Relaxed surfaces of TcZr2Si2 (P4/mbm)

Miller indices refer to the conventional cell with roughly a = 6.7 Å, c = 3.8 Å. A slab's termination, or an adsorbate's site, needn't be the most stable one. Unless it was free, the lattice is the bulk crystal's, which may come from another functional.

A (111) slab (32 Si, 16 Tc and 32 Zr atoms, net moment 3.6 μB), relaxed in r2SCAN with the first 28 atoms held:
80
Lattice="9.244 0 0 0 12.1322 0 0 0 26.9737" pbc="T T F"
Tc 0 1.567 11.99
Tc 4.622 1.567 11.99
Zr 5.33 4.6 11.99
Zr 8.536 4.6 11.99
Tc 0 7.633 11.99
Tc 4.622 7.633 11.99
Zr 0.708 10.666 11.99
Zr 3.914 10.666 11.99
Si 2.311 0.729 12.702
Si 6.933 6.795 12.702
Zr 2.311 3.379 13.028
Zr 6.933 9.445 13.028
Si 1.1 5.872 13.487
Si 3.522 5.872 13.487
Si 5.722 11.939 13.487
Si 8.144 11.939 13.487
Zr 6.933 2.3 13.946
Zr 2.311 8.366 13.946
Si 6.933 4.95 14.271
Si 2.311 11.016 14.271
Zr 0.708 1.079 14.984
Zr 3.914 1.079 14.984
Tc 0 4.112 14.984
Tc 4.622 4.112 14.984
Zr 5.33 7.145 14.984
Zr 8.536 7.145 14.984
Tc 0 10.178 14.984
Tc 4.622 10.178 14.984
Si 5.756 6.834 7.632
Si 8.11 6.834 7.632
Zr 6.933 9.39 8.106
Si 6.933 0.005 8.228
Zr 2.311 3.605 8.173
Si 2.311 6.227 8.259
Zr 0.677 8.201 9.044
Zr 3.945 8.201 9.044
Zr 5.315 2.037 9.123
Zr 8.551 2.037 9.123
Tc 0.068 5.227 9.148
Tc 4.554 5.227 9.148
Tc 4.685 11.343 9.337
Tc 9.18 11.343 9.337
Si 6.933 4.315 9.375
Si 2.311 10.424 9.417
Zr 2.311 0.908 10.04
Zr 6.933 6.93 10.126
Si 1.112 3.375 10.533
Si 3.51 3.375 10.533
Si 5.742 9.42 10.542
Si 8.124 9.42 10.542
Zr 2.311 5.864 10.968
Zr 6.933 11.913 10.973
Si 6.933 2.491 11.264
Si 2.311 8.541 11.252
Si 2.311 3.188 15.709
Si 6.933 9.27 15.722
Zr 2.311 5.898 16.001
Zr 6.933 11.947 16.005
Si 5.734 2.304 16.44
Si 8.132 2.304 16.44
Si 1.12 8.391 16.431
Si 3.502 8.391 16.431
Zr 2.311 10.881 16.848
Zr 6.933 4.771 16.934
Si 2.311 1.364 17.599
Tc 0.063 6.468 17.637
Tc 4.558 6.468 17.637
Si 6.933 7.387 17.557
Tc 4.69 0.452 17.826
Tc 9.176 0.452 17.826
Zr 0.693 3.642 17.851
Zr 3.929 3.642 17.851
Zr 5.299 9.61 17.93
Zr 8.567 9.61 17.93
Si 2.311 5.673 18.746
Si 6.933 11.584 18.715
Zr 6.933 2.073 18.801
Zr 2.311 8.421 18.867
Si 1.134 10.977 19.342
Si 3.488 10.977 19.342
